Relaxed structures from a DFT study of an adlayer of CH3CH(CH2)CH3 on Al-terminated Al3Ti(110)

They can include metastable forms and reference structures, such as a clean host or a free molecule. Learned potentials proposed many of the starting structures, and made any amorphous part.

A slab (Al66C32H72Ti18), relaxed in rev-vdW-DF2 with the first 48 atoms held:
188
Lattice="10.842 0 0 -2.7105 12.9145 0 0 0 27.5" pbc="T T F"
Al 1.355 2.152 6
Al 4.066 2.152 6
Al 6.776 2.152 6
Al 9.487 2.152 6
Al -1.355 6.457 6
Al 1.355 6.457 6
Al 4.066 6.457 6
Al 6.776 6.457 6
Al -1.355 10.762 6
Al 1.355 10.762 6
Al 4.066 10.762 6
Al 6.776 10.762 6
Al 0 0 7.355
Ti 2.711 0 7.355
Al 5.421 0 7.355
Ti 8.132 0 7.355
Ti 0 4.305 7.355
Al 2.71 4.305 7.355
Ti 5.421 4.305 7.355
Al 8.132 4.305 7.355
Al 0 8.61 7.355
Ti 2.711 8.61 7.355
Al 5.421 8.61 7.355
Ti 8.131 8.61 7.355
Al 1.355 2.152 8.71
Al 4.066 2.152 8.71
Al 6.776 2.152 8.71
Al 9.487 2.152 8.71
Al -1.355 6.457 8.71
Al 1.355 6.457 8.71
Al 4.066 6.457 8.71
Al 6.776 6.457 8.71
Al -1.355 10.762 8.71
Al 1.355 10.762 8.71
Al 4.066 10.762 8.71
Al 6.776 10.762 8.71
Ti 0 0 10.066
Al 2.711 0 10.066
Ti 5.421 0 10.066
Al 8.132 0 10.066
Al 0 4.305 10.066
Ti 2.71 4.305 10.066
Al 5.421 4.305 10.066
Ti 8.132 4.305 10.066
Ti 0 8.61 10.066
Al 2.711 8.61 10.066
Ti 5.421 8.61 10.066
Al 8.131 8.61 10.066
Al 4.105 2.128 11.277
Al 1.349 10.76 11.291
Al 6.771 10.78 11.319
Al 6.771 2.182 11.37
Al 9.485 2.168 11.446
Al 4.069 6.467 11.384
Al 6.737 6.473 11.372
Al 1.396 2.151 11.504
Al 1.353 6.446 11.453
Al 9.45 6.442 11.475
Al -1.355 10.741 11.527
Al 4.047 10.783 11.474
Ti 5.394 4.295 12.735
Ti 2.684 8.612 12.744
Ti 8.087 8.608 12.738
Ti 0.003 12.872 12.708
Ti 8.114 0.034 12.798
Ti -0.004 4.299 12.75
Al 2.695 4.361 12.937
Al 8.133 4.376 12.91
Al 5.381 8.709 12.877
Al 2.707 12.875 12.932
Al 0.015 0.139 13.044
Al -0.039 8.486 13.065
Al 3.876 2.102 13.779
Al 1.3 10.737 13.857
Al 6.792 10.767 13.889
Al 6.716 2.15 13.963
Al 6.72 6.572 14.022
Al 4.103 6.624 14.066
Al 9.446 2.328 14.282
Al 1.398 6.361 14.268
Al 4.03 10.734 14.42
Al -1.372 10.837 14.428
Al 1.326 2.362 14.528
Al 9.39 6.532 14.492
H 5.237 4.266 14.88
C 5.792 3.386 15.322
H 6.541 12.758 15.434
H 7.557 0.084 15.839
H 6.682 3.86 15.767
H 4.788 0.675 15.899
C 5.425 6.58 15.853
H 2.838 4.989 16.019
H 1.429 8.363 16.046
H 3.851 2.905 16.149
H 8.985 4.782 16.064
C 1.953 5.647 16.122
H 4.574 5.916 16.119
H 6.252 5.867 16.075
H 6.534 9.48 16.051
H 2.199 11.088 16.096
H 7.565 8.06 16.152
H 2.487 1.02 16.3
C 8.984 2.384 16.284
H 0.08 9.884 16.291
C -0.962 10.234 16.349
C 3.208 10.678 16.347
C 5.842 12.847 16.285
H 7.994 2.853 16.368
H 1.145 4.946 16.378
C 9.347 5.762 16.414
H -1.573 9.321 16.439
C 1.626 1.693 16.468
C 4.913 2.803 16.454
H 3.023 9.598 16.464
H 0.775 1.001 16.567
H 6.292 1.172 16.686
C 5.21 1.326 16.685
H 9.686 3.114 16.697
H -0.445 5.589 16.678
H 4.632 8.383 16.707
C 6.753 8.595 16.669
H 5.837 11.889 16.811
H 8.011 12.094 16.767
C 5.505 7.733 16.872
H 0.181 7.588 17.033
C 1.233 7.886 17.021
C 9.009 1.112 17.125
H 3.178 7.098 17.089
C 2.162 6.701 17.214
H 10.059 0.926 17.366
H 7.537 6.326 17.392
H -0.445 11.986 17.453
H 7.151 8.941 17.628
C -1.113 11.118 17.593
H 3.948 12.293 17.587
H 4.826 0.981 17.65
H 2.606 3.213 17.656
H 0.208 3.879 17.749
H 4.752 4.614 17.688
C 8.562 6.095 17.697
C 3.566 11.279 17.727
C 8.315 11.636 17.712
C 1.852 2.427 17.812
C 5.103 3.578 17.764
H 1.382 8.647 17.799
H -1.617 8.174 17.906
H 5.532 10.318 17.949
H 7.623 10.811 17.924
H 6.167 3.605 18.037
H 1.477 11.83 18.107
H 8.14 3.986 18.168
C 5.423 7.209 18.325
H 7.235 1.448 18.412
C 0.631 3.114 18.408
C 8.306 1.217 18.49
H 6.094 6.36 18.5
C 9.076 7.276 18.509
C 4.604 10.479 18.506
H 8.205 12.368 18.527
H 3.224 0.866 18.576
H -0.152 2.384 18.644
H 4.562 3.098 18.593
C 2.044 6.155 18.642
H 4.413 6.873 18.584
C 2.337 11.396 18.631
C 8.474 4.904 18.663
H 2.71 5.296 18.814
H 1.016 5.825 18.844
H 4.188 9.496 18.771
C 2.376 1.477 18.904
H 0.098 9.774 18.876
C -0.759 10.451 18.937
H 8.406 0.271 19.047
H -0.804 7.036 18.989
H 5.702 7.998 19.037
H 2.038 10.407 19.005
H 8.759 2.01 19.103
H 9.455 4.698 19.117
H 1.58 0.786 19.224
H 8.365 7.522 19.316
H -1.613 9.869 19.313
H 0.905 3.609 19.353
H 2.291 6.936 19.381
H 4.86 10.992 19.448
H 7.775 5.128 19.486
H 2.559 12.024 19.512
H -0.533 11.22 19.693
H 2.689 2.047 19.795

A slab (Al66C32H72Ti18), relaxed in rev-vdW-DF2 with the first 48 atoms held:
188
Lattice="10.842 0 0 -2.7105 12.9145 0 0 0 27.5" pbc="T T F"
Al 1.355 2.152 6
Al 4.066 2.152 6
Al 6.776 2.152 6
Al 9.487 2.152 6
Al -1.355 6.457 6
Al 1.355 6.457 6
Al 4.066 6.457 6
Al 6.776 6.457 6
Al -1.355 10.762 6
Al 1.355 10.762 6
Al 4.066 10.762 6
Al 6.776 10.762 6
Al 0 0 7.355
Ti 2.711 0 7.355
Al 5.421 0 7.355
Ti 8.132 0 7.355
Ti 0 4.305 7.355
Al 2.71 4.305 7.355
Ti 5.421 4.305 7.355
Al 8.132 4.305 7.355
Al 0 8.61 7.355
Ti 2.711 8.61 7.355
Al 5.421 8.61 7.355
Ti 8.131 8.61 7.355
Al 1.355 2.152 8.71
Al 4.066 2.152 8.71
Al 6.776 2.152 8.71
Al 9.487 2.152 8.71
Al -1.355 6.457 8.71
Al 1.355 6.457 8.71
Al 4.066 6.457 8.71
Al 6.776 6.457 8.71
Al -1.355 10.762 8.71
Al 1.355 10.762 8.71
Al 4.066 10.762 8.71
Al 6.776 10.762 8.71
Ti 0 0 10.066
Al 2.711 0 10.066
Ti 5.421 0 10.066
Al 8.132 0 10.066
Al 0 4.305 10.066
Ti 2.71 4.305 10.066
Al 5.421 4.305 10.066
Ti 8.132 4.305 10.066
Ti 0 8.61 10.066
Al 2.711 8.61 10.066
Ti 5.421 8.61 10.066
Al 8.131 8.61 10.066
Al 4.126 2.114 11.292
Al 6.749 6.471 11.35
Al 1.343 10.729 11.276
Al 6.777 10.798 11.326
Al 6.792 2.174 11.379
Al 1.333 6.464 11.445
Al 4.086 6.474 11.396
Al 9.519 2.172 11.469
Al 9.447 6.45 11.497
Al -1.343 10.744 11.454
Al 4.039 10.776 11.504
Al 1.418 2.157 11.556
Ti 5.425 4.255 12.73
Ti 2.688 8.58 12.72
Ti 0.003 12.836 12.7
Ti 8.114 0.032 12.752
Ti 0.017 4.334 12.787
Ti 8.085 8.636 12.767
Al 5.397 0.016 12.928
Al 10.822 0.057 12.906
Al 8.171 4.339 12.926
Al 5.374 8.681 12.896
Al 2.736 4.535 12.952
Al -0.046 8.461 13.074
Al 3.67 2.17 13.768
Al 1.408 10.679 13.809
Al 6.721 10.773 13.906
Al 6.811 2.068 13.991
Al 6.739 6.52 13.962
Al 4.104 6.622 14.09
Al -1.414 10.726 14.175
Al 9.558 2.258 14.362
Al 1.381 6.478 14.428
Al 4.015 10.934 14.474
Al 9.339 6.451 14.595
H 5.46 4.199 14.834
Al 1.311 3.142 14.898
C 6.037 3.365 15.323
H -0.053 12.526 15.542
H 6.942 3.883 15.686
H 6.857 12.516 15.702
H 4.657 0.851 15.838
C 5.241 6.327 15.834
H 6.145 9.035 15.841
C -0.534 11.566 15.828
H 6.256 5.879 15.946
H 0.792 8.914 16.018
H 4.611 5.454 16.088
H 5.181 12.852 16.092
H 0.285 10.909 16.168
H 9.071 4.731 16.273
C 9.215 2.239 16.416
H 4.159 3.227 16.378
C 1.796 6.298 16.43
H 2.856 9.827 16.427
H 8.177 2.603 16.482
C 5.198 2.878 16.528
H 2.806 5.872 16.541
H 7.969 10.195 16.457
C 3.715 10.516 16.479
C 6.17 12.688 16.546
H 6.233 0.992 16.63
H 2.668 1.812 16.588
C 9.246 5.779 16.573
H 7.21 7.874 16.596
H 4.176 7.986 16.64
H 4.594 9.867 16.552
H -2.196 12.609 16.588
C 5.197 1.361 16.656
H 1.14 5.475 16.75
C 6.26 8.403 16.735
C 1.795 2.454 16.778
H 9.835 3.047 16.826
H 0.97 1.743 16.94
H -0.544 5.81 16.875
C 5.098 7.435 16.873
H -0.426 7.94 16.852
C 0.537 8.445 16.983
C -1.524 11.831 16.973
H 6.127 11.777 17.151
C 9.336 0.999 17.312
C 8.517 10.597 17.321
C 1.645 7.489 17.398
H 2.576 8.073 17.354
H 7.324 6.021 17.495
H 1.532 11.805 17.471
H 10.398 0.864 17.565
H 4.752 1.032 17.602
H 6.353 9.048 17.615
H 0.401 9.243 17.726
H -1.631 9.825 17.67
H 4.016 12.327 17.668
C 5.732 3.481 17.827
H 5.83 4.567 17.761
C 8.371 6.029 17.827
C 3.62 11.315 17.802
H 2.644 4.138 17.863
H 8.576 8.209 17.946
H 6.725 3.07 18.04
H 0.118 4.345 17.982
H 2.551 0.208 18.099
C 2.017 3.256 18.085
H 7.801 10.79 18.135
C 4.948 6.914 18.31
C 2.182 11.445 18.273
C -0.894 12.334 18.27
H 8.514 3.912 18.424
H 4.2 6.111 18.366
H 7.53 1.208 18.556
C 8.612 7.332 18.587
H 1.799 10.469 18.609
C 8.621 1.118 18.668
H 5.089 3.251 18.685
C 0.698 3.73 18.675
H 5.89 6.523 18.714
H 5.494 10.58 18.721
H -0.399 11.511 18.808
H 3.601 1.92 18.893
H 0.081 2.859 18.944
C 8.499 4.908 18.874
C 1.481 7.052 18.86
C 4.421 10.674 18.944
H -1.677 12.732 18.938
H 0.538 6.512 19.009
H 4.621 7.726 18.977
H -1.252 7.32 19.086
H 2.097 12.142 19.124
H 8.971 1.991 19.236
C 2.716 2.478 19.218
H 2.294 6.387 19.182
H 4.032 9.668 19.166
H 8.817 0.222 19.279
H 7.849 7.46 19.372
H 9.42 5.028 19.462
H 1.476 7.929 19.53
H 0.861 4.315 19.592
H 7.655 4.953 19.583
H 2.025 1.762 19.684
H 4.325 11.277 19.863
H 3.033 3.184 20.003

A slab (Al66C36H81Ti18), relaxed in rev-vdW-DF2 with the first 48 atoms held:
201
Lattice="10.842 0 0 -2.7105 12.9145 0 0 0 27.5" pbc="T T F"
Al 1.355 2.152 6
Al 4.066 2.152 6
Al 6.776 2.152 6
Al 9.487 2.152 6
Al -1.355 6.457 6
Al 1.355 6.457 6
Al 4.066 6.457 6
Al 6.776 6.457 6
Al -1.355 10.762 6
Al 1.355 10.762 6
Al 4.066 10.762 6
Al 6.776 10.762 6
Al 0 0 7.355
Ti 2.711 0 7.355
Al 5.421 0 7.355
Ti 8.132 0 7.355
Ti 0 4.305 7.355
Al 2.71 4.305 7.355
Ti 5.421 4.305 7.355
Al 8.132 4.305 7.355
Al 0 8.61 7.355
Ti 2.711 8.61 7.355
Al 5.421 8.61 7.355
Ti 8.131 8.61 7.355
Al 1.355 2.152 8.71
Al 4.066 2.152 8.71
Al 6.776 2.152 8.71
Al 9.487 2.152 8.71
Al -1.355 6.457 8.71
Al 1.355 6.457 8.71
Al 4.066 6.457 8.71
Al 6.776 6.457 8.71
Al -1.355 10.762 8.71
Al 1.355 10.762 8.71
Al 4.066 10.762 8.71
Al 6.776 10.762 8.71
Ti 0 0 10.066
Al 2.711 0 10.066
Ti 5.421 0 10.066
Al 8.132 0 10.066
Al 0 4.305 10.066
Ti 2.71 4.305 10.066
Al 5.421 4.305 10.066
Ti 8.132 4.305 10.066
Ti 0 8.61 10.066
Al 2.711 8.61 10.066
Ti 5.421 8.61 10.066
Al 8.131 8.61 10.066
Al 4.06 2.139 11.323
Al 4.047 6.45 11.331
Al -1.353 10.788 11.272
Al 6.83 10.778 11.349
Al 1.341 6.458 11.382
Al 1.334 2.138 11.5
Al 9.489 2.155 11.485
Al 9.472 6.486 11.522
Al 1.369 10.734 11.462
Al 4.106 10.742 11.451
Al 6.754 2.108 11.562
Al 6.759 6.49 11.554
Ti -0.064 4.329 12.73
Ti 5.353 4.273 12.706
Ti 2.75 8.618 12.731
Ti 8.186 8.702 12.721
Al 0.054 0.04 12.831
Ti 2.793 0.013 12.754
Al 2.669 4.192 12.763
Ti 5.506 12.877 12.777
Al 0.093 8.589 12.863
Al 5.409 8.626 12.851
Al 2.806 12.7 13.02
Al 8.05 4.402 13.071
Al -1.14 10.848 13.768
Al 4.223 2.14 13.876
Al 4.082 6.324 13.894
Al 6.819 10.684 13.927
Al 1.335 6.266 13.997
Al 9.643 1.996 14.322
Al 1.434 10.639 14.359
Al 4.17 10.541 14.522
Al 6.897 1.599 14.657
H 8.717 8.572 14.803
H 6.367 7.49 14.915
Al 2.331 0.594 15.237
Al 5.825 4.558 15.176
Al -0.831 4.766 15.189
C 8.11 9.446 15.165
H 7.883 12.269 15.389
H 2.117 3.888 15.529
H 0.34 8.159 15.545
C 2.655 6.581 15.642
H -1.942 10.058 15.654
H 2.475 7.651 15.82
H 3.749 6.477 15.872
H 7.682 6.823 15.889
C 6.805 7.488 15.927
H 5.466 0.356 16.171
C 10.112 1.824 16.334
C 7.204 8.901 16.309
H 6.278 9.488 16.348
C 1.007 10.69 16.368
C 5.988 1.277 16.506
H 0.339 2.056 16.495
H 0.887 5.817 16.547
C 4.505 10.934 16.533
H -0.005 11.119 16.516
H 5.569 11.206 16.549
H 3.997 11.908 16.51
C 7.865 12.273 16.49
H 8.69 0.283 16.632
H 5.171 2.006 16.578
C 2.293 4.241 16.558
H 6.072 7.066 16.621
C 0.119 8.378 16.603
H -0.892 8.778 16.635
C 1.972 5.713 16.715
H 9.564 2.651 16.813
H 3.343 4.047 16.812
H 7.476 11.314 16.845
H 1.698 11.44 16.791
H 9.148 6.29 16.947
H 4.033 8.255 16.941
H -1.946 12.356 16.865
C 9.711 0.49 16.995
H 3.163 2.038 17.037
C 9.398 5.226 17.098
H 2.104 8.994 17.058
C 2.736 1.032 17.169
H 1.661 3.642 17.227
C 5.831 4.447 17.176
H 8.421 4.734 17.197
H 0.12 7.441 17.161
C 1.088 9.393 17.172
H 3.615 0.383 17.278
H 5.148 3.591 17.293
H 6.813 3.984 17.331
C 7.858 8.965 17.699
H 7.266 0.182 17.806
H 8.576 8.153 17.846
C 6.538 0.988 17.924
C 4.325 8.729 17.883
H 8.391 9.912 17.867
C 4.13 10.235 17.858
H 8.02 2.586 18.037
H 4.963 6.268 17.977
H 3.066 10.432 18.016
C 2.272 6.208 18.13
H 5.369 8.468 18.082
H 0.863 1.148 18.205
H 0.398 5.057 18.194
H 3.333 6.406 18.238
H 7.454 6.46 18.325
C -0.655 5.123 18.445
C 5.535 5.409 18.354
H 1.739 7.135 18.354
C 9.693 0.367 18.548
C 1.908 0.992 18.475
H 7.112 8.871 18.498
H -0.937 11.718 18.537
H 2.29 12.452 18.533
C 7.242 2.119 18.651
H 10.14 2.972 18.718
H 3.736 8.298 18.704
C 0.827 9.587 18.677
H 8.709 0.074 18.907
C 5.461 0.471 18.881
H 2.005 5.47 18.897
H -0.733 7.299 18.891
H -0.241 9.771 18.868
H 7.669 12.494 18.882
H 4.673 1.221 19.003
H 6.535 2.889 18.968
C 6.776 5.973 19.027
H 5.939 10.685 19.013
H 9.964 1.279 19.084
H 2.077 3.101 19.083
H 3.843 4.19 19.051
H 1.385 10.44 19.086
C 4.847 10.751 19.118
C -0.692 12.563 19.193
C 9.931 3.879 19.286
H 1.11 8.699 19.263
C -0.8 6.329 19.393
H 4.59 11.78 19.376
C 2.212 2.095 19.5
C 4.704 4.73 19.453
H 7.33 5.165 19.523
H 7.721 1.738 19.564
H 0.329 12.404 19.565
H 8.901 3.831 19.664
H 6.496 6.708 19.801
H 5.889 0.281 19.88
H 3.229 2.029 19.91
H 9.091 6.303 19.941
H 5.318 4.009 20.013
H 4.56 10.124 19.981
H 0.004 6.297 20.147
H -1.368 12.524 20.062
H -0.24 3.886 20.16
H 4.333 5.473 20.178
H 1.514 2.002 20.348

A slab (Al66C36H81Ti18), relaxed in rev-vdW-DF2 with the first 48 atoms held:
201
Lattice="10.842 0 0 -2.7105 12.9145 0 0 0 27.5" pbc="T T F"
Al 1.355 2.152 6
Al 4.066 2.152 6
Al 6.776 2.152 6
Al 9.487 2.152 6
Al -1.355 6.457 6
Al 1.355 6.457 6
Al 4.066 6.457 6
Al 6.776 6.457 6
Al -1.355 10.762 6
Al 1.355 10.762 6
Al 4.066 10.762 6
Al 6.776 10.762 6
Al 0 0 7.355
Ti 2.711 0 7.355
Al 5.421 0 7.355
Ti 8.132 0 7.355
Ti 0 4.305 7.355
Al 2.71 4.305 7.355
Ti 5.421 4.305 7.355
Al 8.132 4.305 7.355
Al 0 8.61 7.355
Ti 2.711 8.61 7.355
Al 5.421 8.61 7.355
Ti 8.131 8.61 7.355
Al 1.355 2.152 8.71
Al 4.066 2.152 8.71
Al 6.776 2.152 8.71
Al 9.487 2.152 8.71
Al -1.355 6.457 8.71
Al 1.355 6.457 8.71
Al 4.066 6.457 8.71
Al 6.776 6.457 8.71
Al -1.355 10.762 8.71
Al 1.355 10.762 8.71
Al 4.066 10.762 8.71
Al 6.776 10.762 8.71
Ti 0 0 10.066
Al 2.711 0 10.066
Ti 5.421 0 10.066
Al 8.132 0 10.066
Al 0 4.305 10.066
Ti 2.71 4.305 10.066
Al 5.421 4.305 10.066
Ti 8.132 4.305 10.066
Ti 0 8.61 10.066
Al 2.711 8.61 10.066
Ti 5.421 8.61 10.066
Al 8.131 8.61 10.066
Al 4.053 2.161 11.262
Al 1.385 6.443 11.335
Al 4.047 6.48 11.319
Al -1.341 10.744 11.262
Al 1.363 2.144 11.437
Al 9.479 2.165 11.436
Al 6.756 6.47 11.448
Al 1.348 10.761 11.436
Al 6.761 2.156 11.475
Al 9.489 6.429 11.47
Al 4.07 10.758 11.453
Al 6.813 10.767 11.489
Ti 2.719 0.017 12.697
Ti 0.027 4.282 12.732
Ti 5.389 4.33 12.72
Ti 8.132 8.563 12.747
Ti 2.678 8.658 12.775
Ti 5.445 12.892 12.776
Al 2.703 4.258 12.861
Al 0.014 0.098 12.998
Al 8.128 4.332 12.977
Al -0.03 8.609 12.976
Al 5.413 8.694 13
Al 2.739 12.786 12.973
Al 4.142 2.099 13.799
Al -1.409 10.769 13.793
Al 4.016 6.435 13.879
Al 1.307 6.483 13.88
Al 1.279 10.759 14.193
Al 6.812 1.988 14.253
Al 9.539 2.155 14.254
Al 6.707 6.489 14.312
Al 1.509 2.225 14.377
Al 6.804 10.656 14.426
Al 9.473 6.482 14.461
Al 4.002 10.77 14.466
H 0.935 4.834 15.386
C 2.69 7.229 15.439
H 2.535 8.33 15.397
H 7.88 12.649 15.566
H 4.702 4.854 15.797
H 3.721 7.14 15.841
H -0.267 8.732 15.826
H 5.526 3.186 15.995
H 2.539 4.582 16.034
H 9.804 4.651 16.038
H 3.006 1.168 16.11
C 6.524 2.758 16.098
H 3.362 2.881 16.097
H 7.208 3.622 16.093
H 7.827 9.119 16.144
H -2.21 10.659 16.127
C 0.617 11.29 16.064
H -0.407 11.706 16.07
C 1.589 5.065 16.249
H 5.557 7.667 16.24
H 0.89 0.831 16.312
C 2.544 2.157 16.267
C 9.649 2.284 16.288
C 6.319 6.867 16.298
H 0.744 7.005 16.252
C 7.648 10.197 16.299
H 1.266 12.146 16.302
H 4.562 12.29 16.278
H 8.249 5.336 16.383
C 9.32 5.583 16.356
C 4.402 11.207 16.448
C 0.039 0.186 16.522
H -0.261 2.84 16.477
C 1.731 6.565 16.471
H 5.411 10.79 16.494
H 5.29 0.437 16.589
H 8.843 2.932 16.642
H 7.237 7.378 16.61
H 8.812 0.377 16.825
C 4.685 5.067 16.881
C -0.257 9.081 16.873
H 1.751 9.734 16.951
C 9.709 0.974 17.062
H 1.125 4.578 17.106
H 3.809 5.667 17.094
H -1.257 9.435 17.101
C 0.758 10.175 17.101
H -2.335 12.313 17.184
C 5.914 5.816 17.34
H 7.448 1.324 17.401
H 4.454 1.738 17.441
C 6.566 1.968 17.405
H 4.553 4.126 17.416
H 6.745 5.104 17.444
C 5.335 1.1 17.465
H -0.067 8.239 17.537
H 3.542 8.883 17.473
H 5.633 8.968 17.636
H 0.988 2.398 17.744
H -0.044 6.353 17.697
H 2.711 11.474 17.664
H 2.238 0.026 17.84
C 2.067 2.213 17.777
C -1.026 5.906 17.786
C 7.2 10.464 17.773
C 3.699 11.037 17.81
H 6.547 11.345 17.776
C 2.045 6.884 17.952
H 8.711 7.765 17.958
H 3.114 6.963 18.151
H -0.256 3.882 18.251
H 1.599 7.83 18.264
C 6.444 9.267 18.293
C 3.495 9.602 18.299
H 5.286 0.499 18.379
H 2.589 4.3 18.391
H 7.125 8.425 18.383
C 2.277 0.88 18.516
C 9.726 1.161 18.59
H 1.655 6.098 18.613
C 8.985 6.905 18.568
C 0.627 10.639 18.563
C 6.625 2.81 18.687
C 2.636 3.269 18.741
H 7.468 3.511 18.685
C -0.834 4.691 18.705
H 4.849 7.144 18.733
H -0.305 11.174 18.705
H -1.99 11.611 18.737
H 4.605 12.846 18.721
H 5.709 3.395 18.835
C 5.569 6.318 18.764
H 2.534 9.495 18.802
H 8.827 1.685 18.934
H -0.261 1.752 18.934
H 8.078 6.427 18.946
C 8.235 10.723 18.881
H 1.428 11.312 18.891
H 3.254 0.855 19.014
H 3.678 3.046 19.01
H 9.045 4.267 19.016
H 4.233 9.305 19.044
C 4.333 11.82 18.98
H 9.763 0.192 19.107
H -1.956 9.856 19.053
H 0.598 9.774 19.248
H 1.518 0.742 19.3
H 5.105 5.498 19.336
H 6.423 6.674 19.347
H 6.053 9.457 19.302
H -1.296 7.278 19.442
H 5.232 11.327 19.368
H 6.733 2.153 19.567
H -0.313 5.006 19.626
H 2.055 3.213 19.678
H 7.677 10.889 19.82
H 3.614 11.863 19.818

A slab (Al66C36H81Ti18), relaxed in rev-vdW-DF2 with the first 48 atoms held:
201
Lattice="10.842 0 0 -2.7105 12.9145 0 0 0 27.5" pbc="T T F"
Al 1.355 2.152 6
Al 4.066 2.152 6
Al 6.776 2.152 6
Al 9.487 2.152 6
Al -1.355 6.457 6
Al 1.355 6.457 6
Al 4.066 6.457 6
Al 6.776 6.457 6
Al -1.355 10.762 6
Al 1.355 10.762 6
Al 4.066 10.762 6
Al 6.776 10.762 6
Al 0 0 7.355
Ti 2.711 0 7.355
Al 5.421 0 7.355
Ti 8.132 0 7.355
Ti 0 4.305 7.355
Al 2.71 4.305 7.355
Ti 5.421 4.305 7.355
Al 8.132 4.305 7.355
Al 0 8.61 7.355
Ti 2.711 8.61 7.355
Al 5.421 8.61 7.355
Ti 8.131 8.61 7.355
Al 1.355 2.152 8.71
Al 4.066 2.152 8.71
Al 6.776 2.152 8.71
Al 9.487 2.152 8.71
Al -1.355 6.457 8.71
Al 1.355 6.457 8.71
Al 4.066 6.457 8.71
Al 6.776 6.457 8.71
Al -1.355 10.762 8.71
Al 1.355 10.762 8.71
Al 4.066 10.762 8.71
Al 6.776 10.762 8.71
Ti 0 0 10.066
Al 2.711 0 10.066
Ti 5.421 0 10.066
Al 8.132 0 10.066
Al 0 4.305 10.066
Ti 2.71 4.305 10.066
Al 5.421 4.305 10.066
Ti 8.132 4.305 10.066
Ti 0 8.61 10.066
Al 2.711 8.61 10.066
Ti 5.421 8.61 10.066
Al 8.131 8.61 10.066
Al 4.072 2.174 11.307
Al -1.324 10.78 11.262
Al 1.339 2.127 11.406
Al 9.421 6.406 11.372
Al 4.034 6.49 11.356
Al 1.411 10.804 11.437
Al 6.848 10.764 11.353
Al 6.744 2.119 11.533
Al 9.462 2.131 11.45
Al 6.755 6.477 11.519
Al 4.111 10.754 11.461
Al 1.331 6.439 11.591
Ti 2.791 0.102 12.696
Ti 5.401 4.325 12.698
Al 2.703 4.13 12.783
Ti -0.041 4.167 12.786
Ti 2.776 8.615 12.826
Al 5.447 8.682 12.801
Ti 8.256 8.661 12.755
Al 0.1 8.883 12.843
Ti 5.48 12.906 12.783
Al 0.06 0.156 12.937
Al 2.775 12.782 12.993
Al 8.085 4.144 13.142
Al -0.455 6.549 13.754
Al -1.201 11.003 13.767
Al 4.305 2.174 13.874
Al 4.176 6.392 13.896
Al 6.825 10.755 13.928
Al 1.424 10.804 14.301
Al 1.491 2.204 14.418
Al 9.474 1.84 14.484
Al 4.179 10.753 14.492
H 7.186 7.018 14.679
H 8.751 8.851 14.76
Al 6.793 1.435 14.865
H 2.448 4.705 15.051
H 2.635 8.333 15.072
Al 5.791 4.57 15.209
C 7.915 9.505 15.159
C 3.116 7.342 15.308
Al -0.474 4.336 15.378
H 0.214 8.584 15.629
H 7.732 12.226 15.559
C 7.43 7.17 15.748
H 8.516 10.23 15.733
H 1.146 6.695 15.873
H 8.497 6.936 15.883
H 4.012 7.655 15.875
H 2.979 0.926 16.009
H 6.06 8.778 16.045
H 3.327 2.635 16.105
C 2.457 5.041 16.093
C 2.506 1.897 16.243
C 2.183 6.515 16.215
C 7.146 8.603 16.154
H 0.945 0.162 16.299
H 6.85 6.451 16.336
C 0.989 11.125 16.274
H 0.011 11.634 16.322
H 5.861 10.846 16.434
H 4.709 12.147 16.404
H 3.439 4.8 16.524
C 4.776 11.048 16.485
C 8.159 12.527 16.527
H 5.455 0.401 16.584
C 9.669 1.823 16.568
H 1.708 4.439 16.634
H 1.724 11.866 16.626
C -0.02 8.893 16.66
H -1.005 9.361 16.651
C 5.995 1.344 16.803
H 5.187 2.086 16.838
H -0.324 2.46 16.871
H 8.776 2.325 16.967
H -1.027 6.096 17.019
H 1.981 9.463 17.133
H -2.42 11.623 17.095
H 6.18 12.834 17.113
C 5.819 4.601 17.229
C -0.966 5.013 17.234
H 3.626 8.7 17.189
C 0.98 9.902 17.183
C 9.837 0.451 17.253
H 8.823 4.693 17.324
H -0.09 7.992 17.283
H 6.761 4.053 17.375
H 5.054 3.849 17.466
C 7.553 8.887 17.603
C 2.303 6.832 17.704
C 2.119 1.89 17.763
H 5.391 6.667 17.833
H 8.552 8.496 17.828
H 7.557 9.967 17.806
H 1.05 2.111 17.861
C 4.252 10.631 17.875
H 3.358 6.819 17.985
H 1.886 7.792 18.003
C 4.121 9.139 18.047
H 3.246 11.06 17.971
H 7.469 0.493 18.084
H 5.102 8.663 18.148
H -0.941 12.643 18.08
H 3.442 0.25 18.194
C 6.617 1.163 18.216
H 7.874 6.293 18.243
H 2.688 3.948 18.265
C 5.741 5.732 18.304
H 1.812 6.06 18.294
H 6.867 8.425 18.318
C 2.414 0.538 18.418
H 7.861 2.981 18.425
H 0.811 4.664 18.42
H 3.927 2.741 18.627
C 2.845 2.928 18.612
C -0.25 4.869 18.614
C 0.655 10.19 18.658
C 10.088 0.457 18.773
H -0.376 10.564 18.764
H 2.471 12.512 18.822
H 10 2.794 18.948
H -0.077 7.057 18.923
C 7.128 2.385 18.972
C 7.099 6.002 18.954
H 3.548 8.895 18.954
H 0.125 1.028 19.074
H 6.064 10.59 19.089
H 1.326 10.936 19.105
C 5.079 11.077 19.094
H 7.535 12.339 19.12
C 5.66 0.496 19.218
H 3.772 5.201 19.177
H 5.24 12.149 19.183
H 9.232 0.86 19.328
H 6.299 3.038 19.269
H 0.733 9.27 19.262
H 2.314 0.601 19.515
H 4.871 1.193 19.529
C -0.725 3.723 19.501
H 7.442 5.096 19.474
C 4.794 5.428 19.478
C -0.335 6.145 19.471
H 2.494 2.877 19.657
H 7.017 6.799 19.711
H 7.618 2.05 19.901
H 9.494 6.273 19.875
H 9.155 3.96 19.978
H 4.563 10.746 20.011
H 6.21 0.209 20.128
H 5.168 4.577 20.069
H 4.755 6.301 20.15
H 0.004 3.549 20.31
H 0.354 6.07 20.33
